Relaxed point defects in Zr2InN (P63/mmc)

Each is one defect in a periodic cell, named by the atoms that it adds and removes. Nearby atoms may have rearranged, and its site needn't be the most stable one. Unless it was free, the lattice is the bulk crystal's, which may come from another functional.

One interstitial H atom (HIn18N18Zr36), relaxed in LDA with the lattice free:
73
Lattice="4.8553 8.4096 0 4.8553 -8.4096 0 0 0 -14.6935" pbc="T T T"
Zr 4.857 -4.655 -13.475
Zr 3.249 -1.87 -13.475
Zr 6.465 -1.87 -13.475
Zr 1.618 0.938 -13.456
Zr 4.857 0.939 -13.453
Zr 8.096 0.938 -13.456
Zr 3.238 3.743 -13.453
Zr 6.476 3.743 -13.453
Zr 4.857 6.549 -13.456
In 4.857 -6.458 -11.055
In 1.687 -0.968 -11.055
In 8.027 -0.968 -11.055
In 3.242 -3.73 -11.016
In 6.471 -3.73 -11.016
In 4.857 -0.934 -11.016
In 3.233 1.871 -11.012
In 6.481 1.871 -11.012
In 4.857 4.684 -11.012
H 4.857 -8.404 -9.558
Zr 4.857 -4.667 -8.571
Zr 3.238 -1.864 -8.571
Zr 6.475 -1.864 -8.571
Zr 1.59 0.922 -8.585
Zr 4.857 0.942 -8.576
Zr 8.124 0.922 -8.585
Zr 3.24 3.742 -8.576
Zr 6.473 3.742 -8.576
Zr 4.857 6.581 -8.585
N 3.236 -5.604 -7.344
N 1.617 -2.798 -7.344
N 4.857 -2.798 -7.338
N 3.237 0.008 -7.344
N 6.476 0.008 -7.344
N 1.622 2.806 -7.344
N 4.857 2.808 -7.343
N 3.242 5.611 -7.344
N 4.857 -8.404 -7.207
Zr 4.857 -6.519 -6.096
Zr 3.237 -3.733 -6.104
Zr 6.477 -3.733 -6.104
Zr 1.634 -0.937 -6.096
Zr 4.857 -0.927 -6.104
Zr 8.08 -0.937 -6.096
Zr 3.24 1.875 -6.106
Zr 6.473 1.875 -6.106
Zr 4.857 4.675 -6.106
In 4.857 -4.656 -3.667
In 3.248 -1.869 -3.667
In 6.466 -1.869 -3.667
In 1.619 0.939 -3.669
In 4.857 0.946 -3.672
In 8.095 0.939 -3.669
In 3.244 3.74 -3.672
In 6.47 3.74 -3.672
In 4.857 6.548 -3.669
Zr 4.857 -6.537 -1.233
Zr 3.234 -3.735 -1.24
Zr 6.48 -3.735 -1.24
Zr 1.619 -0.928 -1.233
Zr 4.857 -0.924 -1.24
Zr 8.095 -0.928 -1.233
Zr 3.239 1.874 -1.233
Zr 6.474 1.874 -1.233
Zr 4.857 4.676 -1.233
N 4.857 -8.404 0.001
N 3.237 -5.602 -0.001
N 1.619 -2.799 -0.001
N 4.857 -2.798 -0.023
N 3.238 0.006 -0.001
N 6.475 0.006 -0.001
N 1.621 2.808 -0.001
N 4.857 2.808 0
N 3.239 5.611 -0.001
